Relaxed structures: P3121 Te(10-10) on P-4m2 AlInAs2(001) [zincblende (100)]

4 cells of Te(10-10) on 6 of AlInAs2(001), with [0001] along [110]; the film is strained by −1.6% and −1.7% in the plane and +2.5% along its normal. The learned potential PET-MAD placed the film on the substrate, for up to three pairs of terminations. DFT then relaxed up to 6 Å on each side of the interface, with the rest of the substrate held and the rest of the film rigid, and the same atoms of each slab alone.

The strained slab of P3121 Te(10-10) alone (Te72), relaxed in r2SCAN+rVV10:
72
Lattice="4.1398 4.1398 0 -12.4194 12.4194 0 0 0 35.84" pbc="T T F"
Te 0.478 0.928 6.949
Te -2.627 4.032 6.949
Te -5.731 7.137 6.949
Te -8.836 10.242 6.949
Te 1.989 4.878 7.918
Te -1.116 7.983 7.918
Te -4.221 11.088 7.918
Te -7.326 14.192 7.918
Te 1.862 2.237 8.99
Te -1.243 5.342 8.99
Te -4.347 8.447 8.99
Te -7.452 11.551 8.99
Te -1.132 2.317 10.927
Te -4.237 5.422 10.927
Te -7.341 8.527 10.927
Te -10.446 11.632 10.927
Te 0.36 6.289 11.965
Te -2.745 9.394 11.965
Te -5.85 12.498 11.965
Te -8.955 15.603 11.965
Te 0.224 3.663 13.012
Te -2.88 6.768 13.012
Te -5.985 9.872 13.012
Te -9.09 12.977 13.012
Te 0.411 0.727 14.887
Te -2.693 3.832 14.887
Te -5.798 6.937 14.887
Te -8.903 10.042 14.887
Te 1.912 4.736 15.93
Te -1.193 7.841 15.93
Te -4.298 10.946 15.93
Te -7.402 14.051 15.93
Te 1.777 2.11 16.978
Te -1.328 5.215 16.978
Te -4.433 8.32 16.978
Te -7.538 11.425 16.978
Te -1.141 2.28 18.852
Te -4.246 5.385 18.852
Te -7.351 8.489 18.852
Te -10.456 11.594 18.852
Te 0.36 6.289 19.895
Te -2.745 9.394 19.895
Te -5.85 12.498 19.895
Te -8.955 15.603 19.895
Te 0.224 3.663 20.943
Te -2.88 6.768 20.943
Te -5.985 9.872 20.943
Te -9.09 12.977 20.943
Te 0.411 0.727 22.817
Te -2.693 3.832 22.817
Te -5.798 6.937 22.817
Te -8.903 10.042 22.817
Te 1.912 4.736 23.86
Te -1.193 7.841 23.86
Te -4.298 10.946 23.86
Te -7.402 14.051 23.86
Te 1.747 2.09 24.903
Te -1.358 5.195 24.903
Te -4.463 8.3 24.903
Te -7.568 11.405 24.903
Te -1.287 2.159 26.867
Te -4.392 5.264 26.867
Te -7.497 8.368 26.867
Te -10.601 11.473 26.867
Te 0.226 6.147 27.997
Te -2.879 9.252 27.997
Te -5.984 12.357 27.997
Te -9.088 15.461 27.997
Te 0.015 3.534 28.946
Te -3.09 6.639 28.946
Te -6.194 9.744 28.946
Te -9.299 12.849 28.946
